Relaxed structures from a DFT study of chd adsorbed on Rh(211)

They can include metastable forms and reference structures, such as a clean host or a free molecule. Learned potentials proposed many of the starting structures, and made any amorphous part.

A slab (C6H8Rh72), relaxed in rev-vdW-DF2 with the first 36 atoms held:
86
Lattice="10.4379 0 0 -2.0876 10.227 0 0 0 25" pbc="T T F"
Rh 9.394 0.852 6
Rh 7.307 2.557 6
Rh 5.219 4.261 6
Rh 3.131 5.966 6
Rh 1.044 7.67 6
Rh -1.044 9.375 6
Rh 3.479 0 6.778
Rh 1.392 1.704 6.778
Rh -0.696 3.409 6.778
Rh 7.654 5.114 6.778
Rh 5.567 6.818 6.778
Rh 3.479 8.523 6.778
Rh 5.915 0.852 7.556
Rh 3.827 2.557 7.556
Rh 1.74 4.261 7.556
Rh -0.348 5.966 7.556
Rh 8.002 7.67 7.556
Rh 5.915 9.375 7.556
Rh 0 0 8.334
Rh 8.35 1.704 8.334
Rh 6.263 3.409 8.334
Rh 4.175 5.114 8.334
Rh 2.088 6.818 8.334
Rh 0 8.523 8.334
Rh 2.436 0.852 9.112
Rh 0.348 2.557 9.112
Rh 8.698 4.261 9.112
Rh 6.611 5.966 9.112
Rh 4.523 7.67 9.112
Rh 2.436 9.375 9.112
Rh 6.959 0 9.89
Rh 4.871 1.704 9.89
Rh 2.783 3.409 9.89
Rh 0.696 5.114 9.89
Rh -1.392 6.818 9.89
Rh 6.959 8.523 9.89
Rh 9.379 0.838 10.656
Rh 7.295 2.543 10.653
Rh 5.208 4.248 10.657
Rh 3.12 5.951 10.653
Rh 1.033 7.652 10.655
Rh -1.057 9.361 10.66
Rh 1.374 1.688 11.393
Rh 9.721 3.392 11.397
Rh 7.634 5.095 11.402
Rh 5.553 6.795 11.401
Rh 3.466 8.498 11.395
Rh 1.38 10.207 11.39
Rh 5.922 0.845 12.179
Rh 3.826 2.556 12.175
Rh 1.73 4.267 12.179
Rh -0.368 5.98 12.206
Rh 8.006 7.674 12.21
Rh 5.932 9.361 12.201
Rh 0.005 0.005 13.027
Rh 8.357 1.702 13.035
Rh 6.262 3.398 13.041
Rh 4.165 5.11 13.039
Rh 2.083 6.821 13.036
Rh 0.006 8.529 13.012
Rh 2.434 0.848 13.694
Rh 0.345 2.545 13.695
Rh 8.694 4.239 13.698
Rh 6.582 5.929 13.686
Rh 4.497 7.661 13.693
Rh 2.427 9.37 13.691
Rh 4.833 1.661 14.415
Rh 2.748 3.365 14.415
Rh 0.675 5.06 14.411
Rh 4.825 10.198 14.408
Rh 9.03 6.773 14.492
Rh 6.9 8.49 14.491
H -0.313 9.299 15.626
H 0.151 0.497 16.508
C 8.245 6.817 16.533
C -0.909 7.419 16.5
C 7.037 7.637 16.494
C 7.138 9.055 16.549
C -0.724 8.919 16.586
H 6.082 7.144 16.69
H 8.139 5.767 16.822
H -0.057 6.809 16.819
H 6.24 9.608 16.852
C 8.441 9.71 16.938
H 0.063 9.134 17.329
H 8.394 9.848 18.037

A slab (C6H8Rh72), relaxed in rev-vdW-DF2 with the first 36 atoms held:
86
Lattice="10.4379 0 0 -2.0876 10.227 0 0 0 25" pbc="T T F"
Rh 9.394 0.852 6
Rh 7.307 2.557 6
Rh 5.219 4.261 6
Rh 3.131 5.966 6
Rh 1.044 7.67 6
Rh -1.044 9.375 6
Rh 3.479 0 6.778
Rh 1.392 1.704 6.778
Rh -0.696 3.409 6.778
Rh 7.654 5.114 6.778
Rh 5.567 6.818 6.778
Rh 3.479 8.523 6.778
Rh 5.915 0.852 7.556
Rh 3.827 2.557 7.556
Rh 1.74 4.261 7.556
Rh -0.348 5.966 7.556
Rh 8.002 7.67 7.556
Rh 5.915 9.375 7.556
Rh 0 0 8.334
Rh 8.35 1.704 8.334
Rh 6.263 3.409 8.334
Rh 4.175 5.114 8.334
Rh 2.088 6.818 8.334
Rh 0 8.523 8.334
Rh 2.436 0.852 9.112
Rh 0.348 2.557 9.112
Rh 8.698 4.261 9.112
Rh 6.611 5.966 9.112
Rh 4.523 7.67 9.112
Rh 2.436 9.375 9.112
Rh 6.959 0 9.89
Rh 4.871 1.704 9.89
Rh 2.783 3.409 9.89
Rh 0.696 5.114 9.89
Rh -1.392 6.818 9.89
Rh 6.959 8.523 9.89
Rh 9.383 0.836 10.657
Rh 7.295 2.542 10.658
Rh 5.205 4.248 10.655
Rh 3.119 5.952 10.655
Rh 1.032 7.658 10.657
Rh -1.056 9.36 10.655
Rh 1.377 1.678 11.399
Rh 9.73 3.39 11.39
Rh 7.637 5.097 11.391
Rh 5.544 6.8 11.398
Rh 3.46 8.503 11.402
Rh 1.376 10.204 11.403
Rh 5.916 0.848 12.201
Rh 3.841 2.541 12.2
Rh 1.747 4.254 12.183
Rh -0.348 5.968 12.175
Rh 7.992 7.676 12.178
Rh 5.897 9.387 12.205
Rh 10.424 0.001 13.037
Rh 8.355 1.718 13.026
Rh 6.274 3.416 13.02
Rh 4.177 5.104 13.036
Rh 2.084 6.815 13.04
Rh -0.01 8.521 13.042
Rh 2.407 0.843 13.696
Rh 0.332 2.551 13.694
Rh 8.693 4.258 13.69
Rh 6.607 5.952 13.694
Rh 4.521 7.643 13.691
Rh 2.411 9.362 13.695
Rh 2.721 3.375 14.41
Rh 0.654 5.073 14.415
Rh 9.013 6.774 14.415
Rh 6.936 8.457 14.411
Rh 4.842 1.709 14.48
Rh 4.842 10.188 14.481
H 2.486 8.967 15.845
C 6.896 0.881 16.445
C 5.914 1.953 16.363
H 6.284 2.983 16.355
H 7.94 1.153 16.627
C 4.54 1.68 16.616
C 4.389 9.754 16.568
C 2.931 9.401 16.783
H 3.905 2.529 16.896
H 5.123 9.024 16.92
H 3.089 0.137 17.038
C 4.15 0.357 17.232
H 2.854 8.573 17.508
H 4.25 0.477 18.329

A slab (C6H8Rh72), relaxed in rev-vdW-DF2 with the first 36 atoms held:
86
Lattice="10.4379 0 0 -2.0876 10.227 0 0 0 25" pbc="T T F"
Rh 9.394 0.852 6
Rh 7.307 2.557 6
Rh 5.219 4.261 6
Rh 3.131 5.966 6
Rh 1.044 7.67 6
Rh -1.044 9.375 6
Rh 3.479 0 6.778
Rh 1.392 1.704 6.778
Rh -0.696 3.409 6.778
Rh 7.654 5.114 6.778
Rh 5.567 6.818 6.778
Rh 3.479 8.523 6.778
Rh 5.915 0.852 7.556
Rh 3.827 2.557 7.556
Rh 1.74 4.261 7.556
Rh -0.348 5.966 7.556
Rh 8.002 7.67 7.556
Rh 5.915 9.375 7.556
Rh 0 0 8.334
Rh 8.35 1.704 8.334
Rh 6.263 3.409 8.334
Rh 4.175 5.114 8.334
Rh 2.088 6.818 8.334
Rh 0 8.523 8.334
Rh 2.436 0.852 9.112
Rh 0.348 2.557 9.112
Rh 8.698 4.261 9.112
Rh 6.611 5.966 9.112
Rh 4.523 7.67 9.112
Rh 2.436 9.375 9.112
Rh 6.959 0 9.89
Rh 4.871 1.704 9.89
Rh 2.783 3.409 9.89
Rh 0.696 5.114 9.89
Rh -1.392 6.818 9.89
Rh 6.959 8.523 9.89
Rh 9.387 0.84 10.659
Rh 7.295 2.544 10.657
Rh 5.208 4.246 10.665
Rh 3.117 5.947 10.66
Rh 1.032 7.662 10.658
Rh -1.05 9.366 10.658
Rh 1.386 1.673 11.419
Rh 9.73 3.385 11.393
Rh 7.64 5.097 11.387
Rh 5.555 6.8 11.386
Rh 3.453 8.501 11.398
Rh 1.365 10.218 11.425
Rh 5.913 0.856 12.18
Rh 3.836 2.551 12.209
Rh 1.753 4.233 12.193
Rh -0.348 5.965 12.17
Rh 8.004 7.672 12.175
Rh 5.91 9.373 12.172
Rh 8.337 1.707 13.029
Rh 6.26 3.409 13.048
Rh 4.184 5.107 13.026
Rh 2.087 6.807 13.041
Rh -0.008 8.521 13.039
Rh 8.349 10.225 13.047
Rh 0.3 2.563 13.677
Rh 8.679 4.255 13.69
Rh 6.6 5.955 13.692
Rh 4.526 7.641 13.69
Rh 2.453 9.322 13.68
Rh 2.405 0.854 13.82
Rh 0.617 5.106 14.401
Rh 9.002 6.774 14.414
Rh 6.928 8.472 14.413
Rh 4.878 10.154 14.399
Rh 4.889 1.592 14.474
Rh 2.704 3.454 14.487
H 3.59 4.16 15.924
C 2.526 1.034 16.025
H 1.74 0.293 16.221
C 3.91 0.614 16.197
H 2.018 9.762 16.218
C 2.208 2.433 16.286
C 4.928 1.517 16.618
H 1.169 2.639 16.562
C 3.239 3.402 16.78
H 5.872 1.076 16.96
H 5.363 3.544 17.214
C 4.55 2.806 17.302
H 2.793 4.124 17.48
H 4.431 2.598 18.385

A slab (C6H8Rh72), relaxed in rev-vdW-DF2 with the first 36 atoms held:
86
Lattice="10.4379 0 0 -2.0876 10.227 0 0 0 25" pbc="T T F"
Rh 9.394 0.852 6
Rh 7.307 2.557 6
Rh 5.219 4.261 6
Rh 3.131 5.966 6
Rh 1.044 7.67 6
Rh -1.044 9.375 6
Rh 3.479 0 6.778
Rh 1.392 1.704 6.778
Rh -0.696 3.409 6.778
Rh 7.654 5.114 6.778
Rh 5.567 6.818 6.778
Rh 3.479 8.523 6.778
Rh 5.915 0.852 7.556
Rh 3.827 2.557 7.556
Rh 1.74 4.261 7.556
Rh -0.348 5.966 7.556
Rh 8.002 7.67 7.556
Rh 5.915 9.375 7.556
Rh 0 0 8.334
Rh 8.35 1.704 8.334
Rh 6.263 3.409 8.334
Rh 4.175 5.114 8.334
Rh 2.088 6.818 8.334
Rh 0 8.523 8.334
Rh 2.436 0.852 9.112
Rh 0.348 2.557 9.112
Rh 8.698 4.261 9.112
Rh 6.611 5.966 9.112
Rh 4.523 7.67 9.112
Rh 2.436 9.375 9.112
Rh 6.959 0 9.89
Rh 4.871 1.704 9.89
Rh 2.783 3.409 9.89
Rh 0.696 5.114 9.89
Rh -1.392 6.818 9.89
Rh 6.959 8.523 9.89
Rh 1.035 7.655 10.649
Rh 9.387 0.842 10.654
Rh 7.299 2.541 10.657
Rh 5.21 4.245 10.66
Rh 3.127 5.958 10.652
Rh -1.055 9.365 10.658
Rh 1.363 1.692 11.432
Rh 9.739 3.37 11.428
Rh 7.646 5.084 11.394
Rh 5.549 6.791 11.398
Rh 3.463 8.501 11.391
Rh 1.367 10.212 11.402
Rh 5.907 0.856 12.181
Rh 3.806 2.571 12.204
Rh 1.733 4.252 12.173
Rh -0.331 5.945 12.184
Rh 8.003 7.663 12.175
Rh 5.915 9.37 12.175
Rh 8.343 1.697 13.039
Rh 6.258 3.411 13.037
Rh 4.17 5.109 13.038
Rh 2.099 6.816 13.03
Rh 0.007 8.506 13.031
Rh 8.339 10.205 13.011
Rh 2.45 0.812 13.69
Rh 8.668 4.256 13.682
Rh 6.61 5.954 13.697
Rh 4.518 7.658 13.695
Rh 2.441 9.353 13.691
Rh 0.312 2.495 13.909
Rh 4.87 1.648 14.412
Rh 0.674 5.145 14.417
Rh 9.01 6.781 14.406
Rh 6.922 8.47 14.415
Rh 4.844 10.175 14.415
Rh 2.796 3.377 14.5
H 1.951 0.249 15.537
C 0.256 1.619 15.92
H 9.738 1.089 15.975
C 0.219 3.033 16.061
H 9.704 3.524 16.281
C 1.456 3.797 16.272
C 1.466 0.836 16.379
C 2.673 3.086 16.584
H 1.363 4.85 16.601
H 1.121 0.01 17.028
H 3.476 3.669 17.049
H 3.5 1.148 17.07
C 2.53 1.67 17.102
H 2.251 1.745 18.173
